Relaxed structures: P41212 MgAs4(100) on Pnma Bi2S3(100)

2 cells of MgAs4(100) on 4 of Bi2S3(100), with [010] along [001]; the film is strained by +2.8% and +0.6% in the plane and −1.4% along its normal. The learned potential PET-MAD placed the film on the substrate, for up to three pairs of terminations. DFT then relaxed up to 6 Å on each side of the interface, with the rest of the substrate held and the rest of the film rigid, and the same atoms of each slab alone.

The interface (144 As, 64 Bi, 36 Mg and 96 S atoms), relaxed in r2SCAN+rVV10:
340
Lattice="0 11.1017 0 -15.9449 0 0 0 0 64" pbc="T T F"
S -14.956 2.112 7.52
S -10.97 2.112 7.52
S -6.983 2.112 7.52
S -2.997 2.112 7.52
Bi -12.964 0.486 8.278
Bi -8.978 0.486 8.278
Bi -4.991 0.486 8.278
Bi -1.005 0.486 8.278
S -12.965 5.05 8.477
S -8.979 5.05 8.477
S -4.992 5.05 8.477
S -1.006 5.05 8.477
S -14.955 9.658 9.498
S -10.969 9.658 9.498
S -6.983 9.658 9.498
S -2.996 9.658 9.498
Bi -14.958 3.841 9.691
Bi -10.972 3.841 9.691
Bi -6.985 3.841 9.691
Bi -2.999 3.841 9.691
Bi -12.961 7.551 10.266
Bi -8.975 7.551 10.266
Bi -4.989 7.551 10.266
Bi -1.002 7.551 10.266
S -12.963 1.465 10.622
S -8.977 1.465 10.622
S -4.99 1.465 10.622
S -1.004 1.465 10.622
S -14.956 6.193 11.447
S -10.97 6.193 11.447
S -6.983 6.193 11.447
S -2.997 6.193 11.447
Bi -14.955 10.809 11.852
Bi -10.969 10.809 11.852
Bi -6.982 10.809 11.852
Bi -2.996 10.809 11.852
S -12.961 9.006 12.497
S -8.975 9.006 12.497
S -4.989 9.006 12.497
S -1.002 9.006 12.497
S -14.948 3.408 13.311
S -10.962 3.408 13.311
S -6.976 3.408 13.311
S -2.99 3.408 13.311
Bi -12.955 5.189 13.924
Bi -8.969 5.189 13.924
Bi -4.983 5.189 13.924
Bi -0.997 5.189 13.924
S -12.955 0.631 14.361
S -8.969 0.631 14.361
S -4.983 0.631 14.361
S -0.997 0.631 14.361
S -14.948 6.979 15.193
S -10.962 6.979 15.193
S -6.976 6.979 15.193
S -2.99 6.979 15.193
Bi -14.948 1.936 15.584
Bi -10.962 1.936 15.584
Bi -6.976 1.936 15.584
Bi -2.99 1.936 15.584
Bi -12.955 9.166 15.915
Bi -8.969 9.166 15.915
Bi -4.983 9.166 15.915
Bi -0.997 9.166 15.915
S -12.955 4.123 16.306
S -8.969 4.123 16.306
S -4.983 4.123 16.306
S -0.997 4.123 16.306
S -14.948 10.471 17.138
S -10.962 10.471 17.138
S -6.976 10.471 17.138
S -2.99 10.471 17.138
Bi -14.948 5.913 17.575
Bi -10.962 5.913 17.575
Bi -6.976 5.913 17.575
Bi -2.99 5.913 17.575
S -12.955 7.694 18.188
S -8.969 7.694 18.188
S -4.983 7.694 18.188
S -0.997 7.694 18.188
S -14.948 2.143 19.001
S -10.962 2.143 19.001
S -6.976 2.143 19.001
S -2.99 2.143 19.001
Bi -12.955 0.362 19.614
Bi -8.969 0.362 19.614
Bi -4.983 0.362 19.614
Bi -0.997 0.362 19.614
S -12.955 4.92 20.051
S -8.969 4.92 20.051
S -4.983 4.92 20.051
S -0.997 4.92 20.051
S -14.948 9.674 20.882
S -10.962 9.674 20.882
S -6.976 9.674 20.882
S -2.99 9.674 20.882
Bi -14.948 3.615 21.274
Bi -10.962 3.615 21.274
Bi -6.976 3.615 21.274
Bi -2.99 3.615 21.274
Bi -12.955 7.487 21.605
Bi -8.969 7.487 21.605
Bi -4.983 7.487 21.605
Bi -0.997 7.487 21.605
S -12.955 1.428 21.996
S -8.969 1.428 21.996
S -4.983 1.428 21.996
S -0.997 1.428 21.996
S -14.948 6.182 22.828
S -10.962 6.182 22.828
S -6.976 6.182 22.828
S -2.99 6.182 22.828
Bi -14.948 10.739 23.265
Bi -10.962 10.739 23.265
Bi -6.976 10.739 23.265
Bi -2.99 10.739 23.265
S -12.955 8.958 23.878
S -8.969 8.958 23.878
S -4.983 8.958 23.878
S -0.997 8.958 23.878
S -2.975 3.442 24.71
S -14.971 3.453 24.746
S -11.022 3.463 24.685
S -6.967 3.493 24.651
Bi -9.038 5.337 25.299
Bi -4.978 5.287 25.323
Bi -1.011 5.241 25.39
Bi -12.969 5.264 25.383
S -8.985 0.713 25.665
S -4.982 0.653 25.715
S -12.999 0.632 25.752
S -0.996 0.625 25.777
S -10.952 7.037 26.522
S -6.995 6.998 26.458
S -14.969 6.997 26.639
S -2.998 7.003 26.625
Bi -6.978 2.06 26.816
Bi -10.993 1.987 26.895
Bi -2.985 1.976 26.926
Bi -14.955 1.972 26.958
Bi -9.039 9.338 27.23
Bi -4.931 9.329 27.36
Bi -12.989 9.327 27.49
Bi -0.993 9.353 27.545
S -8.998 4.136 27.654
S -5.006 4.124 27.701
S -12.939 4.119 27.756
S -1.044 4.121 27.774
S -6.976 10.523 28.55
S -10.955 10.557 28.586
S -14.946 10.593 28.738
S -3.022 10.57 28.688
Bi -7.022 5.933 28.819
Bi -10.895 5.969 28.988
Bi -2.99 5.988 28.995
Bi -14.926 6.059 29.003
S -8.946 7.77 29.41
S -5.088 7.673 29.561
S -12.926 7.676 29.712
S -1.014 7.665 29.734
Mg -7.097 9.199 30.746
As -9.264 10.651 31.424
Mg -7.136 3.394 31.519
As -9.201 4.971 31.467
As -4.804 4.555 31.807
As -4.873 10.244 31.915
As -7.733 6.756 32.31
As -7.811 1.081 32.466
As -3.642 8.323 32.83
As -3.605 2.655 32.861
Mg -10.729 9.656 33.374
Mg -10.687 4.054 33.499
As -6.101 5.462 33.676
As -6.102 11.001 33.807
As -8.811 7.949 34.118
As -8.815 2.374 34.265
As -12.902 2.839 34.437
As -12.892 8.399 34.412
As -2.342 3.925 34.548
As -2.339 9.537 34.515
As -4.847 7.291 34.711
As -4.856 1.786 34.773
As -0.772 2.32 35.024
As -0.824 7.892 35.009
As -10.122 0.576 35.137
As -10.084 6.16 35.087
As -14.059 4.751 35.459
As -14.071 10.29 35.452
Mg -6.807 3.437 35.702
Mg -6.817 8.952 35.665
Mg -2.895 6.219 36.248
Mg -2.898 0.673 36.265
As -11.656 7.566 36.347
As -11.68 1.998 36.385
As -8.804 5.02 36.791
As -8.804 10.553 36.817
As -15.524 3.381 36.909
As -15.548 8.921 36.893
As -4.845 4.567 37.16
As -4.854 10.1 37.155
As -12.859 0.1 37.383
As -12.832 5.676 37.371
As -7.588 1.372 37.63
As -7.588 6.923 37.63
As -0.864 5.235 37.823
As -0.864 10.786 37.823
As -3.613 2.752 38.212
As -3.613 8.303 38.212
Mg -10.812 4.041 38.326
Mg -10.812 9.592 38.326
Mg -14.813 1.262 38.895
Mg -14.813 6.813 38.895
As -6.075 5.53 39.022
As -6.075 11.081 39.022
As -8.852 2.457 39.41
As -8.852 8.008 39.41
As -2.107 4.14 39.609
As -2.107 9.691 39.609
As -12.811 2.915 39.813
As -12.811 8.465 39.813
As -4.855 1.804 40.078
As -4.855 7.355 40.078
As -10.075 0.569 40.289
As -10.075 6.12 40.289
As -0.852 2.258 40.487
As -0.852 7.809 40.487
As -14.048 4.735 40.868
As -14.048 10.286 40.868
Mg -6.849 3.447 40.993
Mg -6.849 8.998 40.993
Mg -2.851 0.677 41.558
Mg -2.851 6.228 41.558
As -11.587 1.962 41.686
As -11.587 7.513 41.686
As -8.811 5.036 42.069
As -8.811 10.587 42.069
As -15.554 3.352 42.274
As -15.554 8.903 42.274
As -4.847 4.577 42.476
As -4.847 10.127 42.476
As -12.809 0.134 42.737
As -12.809 5.685 42.737
As -7.588 1.372 42.953
As -7.588 6.923 42.953
As -0.864 5.235 43.146
As -0.864 10.786 43.146
As -3.613 2.752 43.535
As -3.613 8.303 43.535
Mg -10.812 4.041 43.65
Mg -10.812 9.592 43.65
Mg -14.813 1.262 44.218
Mg -14.813 6.813 44.218
As -6.075 5.53 44.345
As -6.075 11.081 44.345
As -8.852 2.457 44.733
As -8.852 8.008 44.733
As -2.107 4.14 44.933
As -2.107 9.691 44.933
As -12.811 2.915 45.136
As -12.811 8.465 45.136
As -4.855 1.804 45.401
As -4.855 7.355 45.401
As -10.075 0.569 45.612
As -10.075 6.12 45.612
As -0.852 2.258 45.81
As -0.852 7.809 45.81
As -14.048 4.735 46.191
As -14.048 10.286 46.191
Mg -6.849 3.447 46.316
Mg -6.849 8.998 46.316
Mg -2.851 0.677 46.881
Mg -2.851 6.228 46.881
As -11.587 1.962 47.009
As -11.587 7.513 47.009
As -8.811 5.036 47.392
As -8.811 10.587 47.392
As -15.554 3.352 47.597
As -15.554 8.903 47.597
As -4.847 4.577 47.799
As -4.847 10.127 47.799
As -12.809 0.134 48.061
As -12.809 5.685 48.061
As -7.588 1.372 48.276
As -7.588 6.923 48.276
As -0.864 5.235 48.469
As -0.864 10.786 48.469
As -3.613 2.752 48.858
As -3.613 8.303 48.858
Mg -10.812 4.041 48.973
Mg -10.812 9.592 48.973
Mg -14.813 1.262 49.541
Mg -14.813 6.813 49.541
As -6.075 5.53 49.668
As -6.075 11.081 49.668
As -8.852 2.457 50.056
As -8.852 8.008 50.056
As -2.107 4.14 50.256
As -2.107 9.691 50.256
As -12.811 2.915 50.459
As -12.811 8.465 50.459
As -4.853 1.788 50.711
As -4.853 7.339 50.711
As -10.07 0.564 50.957
As -10.07 6.115 50.957
As -0.888 2.23 51.061
As -0.888 7.781 51.061
As -13.999 4.801 51.467
As -13.999 10.352 51.467
Mg -6.818 3.397 51.663
Mg -6.818 8.948 51.663
Mg -2.898 0.655 52.212
Mg -2.898 6.206 52.212
As -11.574 1.984 52.368
As -11.574 7.535 52.368
As -15.546 3.4 52.739
As -8.723 5.135 52.709
As -15.546 8.951 52.739
As -8.723 10.686 52.709
As -4.821 4.53 53.132
As -4.821 10.081 53.132
As -12.808 0.148 53.393
As -12.808 5.699 53.393
As -7.466 1.376 53.471
As -7.466 6.927 53.471
As -0.88 5.173 53.695
As -0.88 10.724 53.695
As -3.575 2.702 54.126
As -3.575 8.252 54.126
Mg -14.997 1.365 54.417
Mg -14.997 6.916 54.417
As -6.091 0.023 54.95
As -6.091 5.574 54.95
As -1.864 3.884 55.514
As -1.864 9.435 55.514
As -4.826 1.82 56.014
As -4.826 7.371 56.014
Mg -2.444 0.776 56.393
Mg -2.444 6.327 56.393
As -0.371 2.309 56.504
As -0.371 7.86 56.504

The strained slab of P41212 MgAs4(100) alone (144 As and 36 Mg atoms), relaxed in r2SCAN+rVV10:
180
Lattice="0 11.1017 0 -15.9449 0 0 0 0 38.4" pbc="T T F"
As -9.291 5.038 6.549
As -9.291 10.589 6.549
Mg -7.233 3.478 6.695
Mg -7.233 9.029 6.695
As -4.835 4.505 7.13
As -4.835 10.056 7.13
As -7.814 1.049 7.595
As -7.814 6.6 7.595
As -3.629 2.611 8.144
As -3.629 8.162 8.144
Mg -10.642 4.032 8.613
Mg -10.642 9.584 8.613
As -6.119 5.389 8.973
As -6.119 10.94 8.973
As -8.815 2.3 9.435
As -8.815 7.851 9.435
As -12.857 2.806 9.677
As -12.857 8.358 9.678
As -2.348 3.859 9.828
As -2.348 9.41 9.828
As -4.873 1.67 10.026
As -4.873 7.221 10.026
As -0.77 2.254 10.276
As -0.77 7.805 10.276
As -10.097 0.512 10.366
As -10.097 6.063 10.366
As -14.043 4.685 10.717
As -14.044 10.237 10.717
Mg -6.822 3.352 10.929
Mg -6.822 8.903 10.929
Mg -2.902 0.597 11.522
Mg -2.902 6.148 11.522
As -11.645 1.949 11.615
As -11.645 7.499 11.615
As -8.799 4.944 12.068
As -8.799 10.495 12.068
As -15.522 3.316 12.158
As -15.522 8.866 12.158
As -4.851 4.486 12.418
As -4.851 10.037 12.418
As -12.831 0.064 12.636
As -12.831 5.615 12.637
As -7.582 1.309 12.889
As -7.582 6.86 12.889
As -0.859 5.172 13.082
As -0.859 10.723 13.082
As -3.608 2.689 13.471
As -3.608 8.24 13.471
Mg -10.806 3.978 13.585
Mg -10.806 9.529 13.585
Mg -14.808 1.199 14.153
Mg -14.808 6.75 14.153
As -6.07 5.467 14.28
As -6.07 11.018 14.28
As -8.847 2.394 14.669
As -8.847 7.945 14.669
As -2.102 4.077 14.868
As -2.102 9.628 14.868
As -12.806 2.852 15.072
As -12.806 8.402 15.072
As -4.85 1.741 15.336
As -4.85 7.292 15.336
As -10.07 0.506 15.547
As -10.07 6.056 15.547
As -0.847 2.195 15.745
As -0.847 7.746 15.745
As -14.043 4.672 16.127
As -14.043 10.223 16.127
Mg -6.844 3.384 16.252
Mg -6.844 8.935 16.252
Mg -2.846 0.614 16.817
Mg -2.846 6.165 16.817
As -11.582 1.899 16.945
As -11.582 7.45 16.945
As -8.806 4.973 17.327
As -8.806 10.524 17.327
As -15.549 3.289 17.532
As -15.549 8.84 17.532
As -4.842 4.514 17.735
As -4.842 10.064 17.735
As -12.804 0.071 17.996
As -12.804 5.622 17.996
As -7.582 1.309 18.212
As -7.582 6.86 18.212
As -0.859 5.172 18.405
As -0.859 10.723 18.405
As -3.608 2.689 18.794
As -3.608 8.24 18.794
Mg -10.806 3.978 18.908
Mg -10.806 9.529 18.908
Mg -14.808 1.199 19.476
Mg -14.808 6.75 19.476
As -6.07 5.467 19.603
As -6.07 11.018 19.603
As -8.847 2.394 19.992
As -8.847 7.945 19.992
As -2.102 4.077 20.191
As -2.102 9.628 20.191
As -12.806 2.852 20.395
As -12.806 8.402 20.395
As -4.85 1.741 20.66
As -4.85 7.292 20.66
As -10.07 0.506 20.871
As -10.07 6.056 20.871
As -0.847 2.195 21.069
As -0.847 7.746 21.069
As -14.043 4.672 21.45
As -14.043 10.223 21.45
Mg -6.844 3.384 21.575
Mg -6.844 8.935 21.575
Mg -2.846 0.614 22.14
Mg -2.846 6.165 22.14
As -11.582 1.899 22.268
As -11.582 7.45 22.268
As -8.806 4.973 22.651
As -8.806 10.524 22.651
As -15.549 3.289 22.855
As -15.549 8.84 22.855
As -4.842 4.514 23.058
As -4.842 10.064 23.058
As -12.804 0.071 23.319
As -12.804 5.622 23.319
As -7.582 1.309 23.535
As -7.582 6.86 23.535
As -0.859 5.172 23.728
As -0.859 10.723 23.728
As -3.608 2.689 24.117
As -3.608 8.24 24.117
Mg -10.806 3.978 24.232
Mg -10.806 9.529 24.232
Mg -14.808 1.199 24.8
Mg -14.808 6.75 24.8
As -6.07 5.467 24.927
As -6.07 11.018 24.927
As -8.847 2.394 25.315
As -8.847 7.945 25.315
As -2.102 4.077 25.515
As -2.102 9.628 25.515
As -12.806 2.852 25.718
As -12.806 8.402 25.718
As -4.848 1.726 25.969
As -4.848 7.276 25.969
As -10.065 0.501 26.216
As -10.065 6.052 26.216
As -0.883 2.167 26.32
As -0.883 7.718 26.32
As -13.994 4.738 26.725
As -13.994 10.289 26.725
Mg -6.813 3.334 26.922
Mg -6.813 8.885 26.922
Mg -2.893 0.592 27.47
Mg -2.893 6.143 27.47
As -11.569 1.921 27.627
As -11.569 7.472 27.627
As -15.54 3.337 27.998
As -8.718 5.072 27.968
As -15.54 8.888 27.998
As -8.718 10.623 27.968
As -4.816 4.467 28.391
As -4.816 10.018 28.391
As -12.803 0.085 28.652
As -7.461 1.313 28.73
As -12.803 5.636 28.652
As -7.461 6.864 28.73
As -0.875 5.11 28.953
As -0.875 10.661 28.953
As -3.569 2.639 29.385
As -3.569 8.19 29.385
Mg -14.992 1.302 29.676
Mg -14.992 6.853 29.676
As -6.086 5.511 30.208
As -6.086 11.062 30.208
As -1.859 3.821 30.773
As -1.859 9.372 30.773
As -4.821 1.757 31.273
As -4.821 7.308 31.273
Mg -2.439 0.713 31.652
Mg -2.439 6.264 31.652
As -0.366 2.246 31.763
As -0.366 7.797 31.763

The interface (144 As, 64 Bi, 36 Mg and 96 S atoms), relaxed in r2SCAN+rVV10:
340
Lattice="0 11.1017 0 -15.9449 0 0 0 0 61.44" pbc="T T F"
S -14.956 2.112 6.92
S -10.97 2.112 6.92
S -6.983 2.112 6.92
S -2.997 2.112 6.92
Bi -12.964 0.486 7.678
Bi -8.978 0.486 7.678
Bi -4.991 0.486 7.678
Bi -1.005 0.486 7.678
S -12.965 5.05 7.877
S -8.979 5.05 7.877
S -4.992 5.05 7.877
S -1.006 5.05 7.877
S -14.955 9.658 8.898
S -10.969 9.658 8.898
S -6.983 9.658 8.898
S -2.996 9.658 8.898
Bi -14.958 3.841 9.091
Bi -10.972 3.841 9.091
Bi -6.985 3.841 9.091
Bi -2.999 3.841 9.091
Bi -12.961 7.551 9.666
Bi -8.975 7.551 9.666
Bi -4.989 7.551 9.666
Bi -1.002 7.551 9.666
S -12.963 1.465 10.022
S -8.977 1.465 10.022
S -4.99 1.465 10.022
S -1.004 1.465 10.022
S -14.956 6.193 10.847
S -10.97 6.193 10.847
S -6.983 6.193 10.847
S -2.997 6.193 10.847
Bi -14.955 10.809 11.252
Bi -10.969 10.809 11.252
Bi -6.982 10.809 11.252
Bi -2.996 10.809 11.252
S -12.961 9.006 11.897
S -8.975 9.006 11.897
S -4.989 9.006 11.897
S -1.002 9.006 11.897
S -14.948 3.408 12.711
S -10.962 3.408 12.711
S -6.976 3.408 12.711
S -2.99 3.408 12.711
Bi -12.955 5.189 13.324
Bi -8.969 5.189 13.324
Bi -4.983 5.189 13.324
Bi -0.997 5.189 13.324
S -12.955 0.631 13.761
S -8.969 0.631 13.761
S -4.983 0.631 13.761
S -0.997 0.631 13.761
S -14.948 6.979 14.593
S -10.962 6.979 14.593
S -6.976 6.979 14.593
S -2.99 6.979 14.593
Bi -14.948 1.936 14.984
Bi -10.962 1.936 14.984
Bi -6.976 1.936 14.984
Bi -2.99 1.936 14.984
Bi -12.955 9.166 15.315
Bi -8.969 9.166 15.315
Bi -4.983 9.166 15.315
Bi -0.997 9.166 15.315
S -12.955 4.123 15.706
S -8.969 4.123 15.706
S -4.983 4.123 15.706
S -0.997 4.123 15.706
S -14.948 10.471 16.538
S -10.962 10.471 16.538
S -6.976 10.471 16.538
S -2.99 10.471 16.538
Bi -14.948 5.913 16.975
Bi -10.962 5.913 16.975
Bi -6.976 5.913 16.975
Bi -2.99 5.913 16.975
S -12.955 7.694 17.588
S -8.969 7.694 17.588
S -4.983 7.694 17.588
S -0.997 7.694 17.588
S -14.948 2.143 18.401
S -10.962 2.143 18.401
S -6.976 2.143 18.401
S -2.99 2.143 18.401
Bi -12.955 0.362 19.014
Bi -8.969 0.362 19.014
Bi -4.983 0.362 19.014
Bi -0.997 0.362 19.014
S -12.955 4.92 19.451
S -8.969 4.92 19.451
S -4.983 4.92 19.451
S -0.997 4.92 19.451
S -14.948 9.674 20.282
S -10.962 9.674 20.282
S -6.976 9.674 20.282
S -2.99 9.674 20.282
Bi -14.948 3.615 20.674
Bi -10.962 3.615 20.674
Bi -6.976 3.615 20.674
Bi -2.99 3.615 20.674
Bi -12.955 7.487 21.005
Bi -8.969 7.487 21.005
Bi -4.983 7.487 21.005
Bi -0.997 7.487 21.005
S -12.955 1.428 21.396
S -8.969 1.428 21.396
S -4.983 1.428 21.396
S -0.997 1.428 21.396
S -14.948 6.182 22.228
S -10.962 6.182 22.228
S -6.976 6.182 22.228
S -2.99 6.182 22.228
Bi -14.948 10.739 22.664
Bi -10.962 10.739 22.664
Bi -6.976 10.739 22.664
Bi -2.99 10.739 22.664
S -12.955 8.958 23.278
S -8.969 8.958 23.278
S -4.983 8.958 23.278
S -0.997 8.958 23.278
S -10.815 3.519 24.078
S -14.819 3.454 24.169
S -6.685 3.515 24.187
S -2.657 3.471 24.191
Bi -12.773 5.316 24.649
Bi -8.434 5.498 24.75
Bi -0.705 5.292 24.857
S -8.729 0.807 25.04
Bi -4.7 5.324 24.966
S -12.85 0.607 25.142
S -0.765 0.532 25.219
S -4.773 0.631 25.248
S -10.804 7.065 25.742
S -14.7 7.227 25.937
S -6.68 6.909 26.017
Bi -10.773 2.107 26.248
S -2.81 7.068 26.228
Bi -8.648 9.457 26.333
Bi -14.811 1.889 26.371
Bi -2.802 1.99 26.382
Bi -6.707 2.126 26.429
Bi -12.835 9.321 26.665
Bi -0.734 9.207 27.043
Bi -4.713 9.37 27.014
S -12.812 4.165 27.053
S -8.808 4.017 27.242
S -4.724 4.025 27.239
S -0.746 4.199 27.288
S -10.56 10.499 27.813
Bi -10.821 5.876 27.987
S -14.66 10.524 28.142
S -6.945 10.582 28.058
S -2.783 10.615 28.183
Bi -14.788 5.737 28.52
S -8.79 7.616 28.477
Bi -2.758 6.09 28.608
S -12.668 7.648 29.033
S -0.755 7.631 29.278
S -4.577 7.937 29.346
Bi -6.739 6.488 29.619
Mg -9.079 3.581 29.74
Mg -8.909 9.847 29.673
As -11.381 2.268 30.026
As -11.218 8.336 30.63
As -6.989 2.641 30.845
As -14.709 3.917 30.774
As -10.081 0.616 31.291
As -7.268 8.539 31.328
As -13.813 10.851 31.292
As -10.21 6.148 31.366
As -12.62 3.236 31.882
As -15.521 5.625 32.28
As -15.763 0.239 32.414
As -12.818 8.872 32.361
Mg -5.645 4.285 32.477
Mg -5.461 9.986 32.584
As -8.518 1.982 32.651
As -3.454 0.591 32.807
As -3.561 6.074 32.757
As -8.745 7.46 32.888
As -11.526 5.069 33.067
As -11.438 10.759 33.169
As -0.859 3.833 33.297
As -0.844 9.3 33.313
As -7.61 11.085 33.711
As -7.634 5.501 33.752
Mg -13.513 1.352 33.943
As -4.705 2.287 34.033
As -4.714 7.832 33.991
Mg -13.63 6.564 34.071
Mg -9.569 3.891 34.675
As -2.352 5.207 34.692
As -2.313 10.71 34.723
Mg -9.57 9.492 34.787
As -15.522 2.746 35.093
As -15.511 8.274 35.123
As -6.288 1.018 35.449
As -6.29 6.575 35.432
As -11.52 2.262 35.567
As -11.556 7.784 35.552
As -3.51 3.373 35.84
As -3.52 8.88 35.828
As -14.264 4.602 36.041
As -14.264 10.153 36.041
As -7.54 2.914 36.233
As -7.54 8.465 36.233
As -10.29 0.431 36.623
As -10.29 5.982 36.623
Mg -1.543 1.72 36.737
Mg -1.543 7.271 36.737
Mg -5.544 4.492 37.305
Mg -5.544 10.043 37.305
As -12.752 3.209 37.432
As -12.752 8.76 37.432
As -15.528 0.136 37.821
As -15.528 5.687 37.821
As -8.783 1.819 38.02
As -8.783 7.37 38.02
As -3.542 0.594 38.224
As -3.542 6.145 38.224
As -11.531 5.034 38.488
As -11.531 10.585 38.488
As -0.807 3.799 38.7
As -0.807 9.35 38.7
As -7.529 5.488 38.897
As -7.529 11.039 38.897
As -4.78 2.414 39.279
As -4.78 7.965 39.279
Mg -13.526 1.126 39.404
Mg -13.526 6.677 39.404
Mg -9.527 3.907 39.969
Mg -9.527 9.458 39.969
As -2.319 5.192 40.097
As -2.319 10.743 40.097
As -15.487 2.716 40.479
As -15.487 8.267 40.479
As -6.285 1.031 40.684
As -6.285 6.582 40.684
As -11.524 2.256 40.887
As -11.524 7.807 40.887
As -3.541 3.365 41.148
As -3.541 8.916 41.148
As -14.264 4.602 41.364
As -14.264 10.153 41.364
As -7.54 2.914 41.557
As -7.54 8.465 41.557
As -10.29 0.431 41.946
As -10.29 5.982 41.946
Mg -1.543 1.72 42.06
Mg -1.543 7.271 42.06
Mg -5.544 4.492 42.628
Mg -5.544 10.043 42.628
As -12.752 3.209 42.755
As -12.752 8.76 42.755
As -15.528 0.136 43.144
As -15.528 5.687 43.144
As -8.783 1.819 43.343
As -8.783 7.37 43.343
As -3.542 0.594 43.547
As -3.542 6.145 43.547
As -11.531 5.034 43.812
As -11.531 10.585 43.812
As -0.807 3.799 44.023
As -0.807 9.35 44.023
As -7.529 5.488 44.221
As -7.529 11.039 44.221
As -4.78 2.414 44.602
As -4.78 7.965 44.602
Mg -13.526 1.126 44.727
Mg -13.526 6.677 44.727
Mg -9.527 3.907 45.292
Mg -9.527 9.458 45.292
As -2.319 5.192 45.42
As -2.319 10.743 45.42
As -15.487 2.716 45.803
As -15.487 8.267 45.803
As -6.285 1.031 46.008
As -6.285 6.582 46.008
As -11.524 2.256 46.21
As -11.524 7.807 46.21
As -3.541 3.365 46.471
As -3.541 8.916 46.471
As -14.264 4.602 46.687
As -14.264 10.153 46.687
As -7.54 2.914 46.88
As -7.54 8.465 46.88
As -10.29 0.431 47.269
As -10.29 5.982 47.269
Mg -1.543 1.72 47.383
Mg -1.543 7.271 47.383
Mg -5.544 4.492 47.952
Mg -5.544 10.043 47.952
As -12.752 3.209 48.079
As -12.752 8.76 48.079
As -15.528 0.136 48.467
As -15.528 5.687 48.467
As -8.783 1.819 48.666
As -8.783 7.37 48.666
As -3.542 0.594 48.87
As -3.542 6.145 48.87
As -11.52 5.02 49.117
As -11.52 10.571 49.117
As -0.832 3.799 49.235
As -0.832 9.35 49.235
As -7.522 5.507 49.596
As -7.522 11.058 49.596
As -4.733 2.441 49.95
As -4.733 7.992 49.95
Mg -13.504 1.079 50.054
Mg -13.504 6.63 50.054
Mg -9.552 3.953 50.654
As -2.338 5.094 50.698
Mg -9.552 9.504 50.654
As -2.338 10.645 50.698
As -15.438 2.747 50.917
As -15.438 8.297 50.917
As -6.208 1.042 51.369
As -6.208 6.593 51.369
As -11.584 2.332 51.528
As -11.584 7.882 51.528
As -3.538 3.339 51.862
As -3.538 8.89 51.862
As -14.533 4.723 52.007
As -14.533 10.274 52.007
Mg -1.413 1.599 52.256
As -7.694 2.761 52.271
Mg -1.413 7.15 52.256
As -7.694 8.312 52.271
As -10.476 0.438 52.644
As -10.476 5.989 52.644
As -12.902 3.363 53.301
As -12.902 8.914 53.301
As -8.504 1.125 53.729
As -8.504 6.676 53.729
As -0.068 5.457 53.8
As -0.068 11.008 53.8
Mg -13.771 1.019 54.278
Mg -13.771 6.57 54.278
As -11.64 5.011 54.548
As -11.64 10.562 54.548
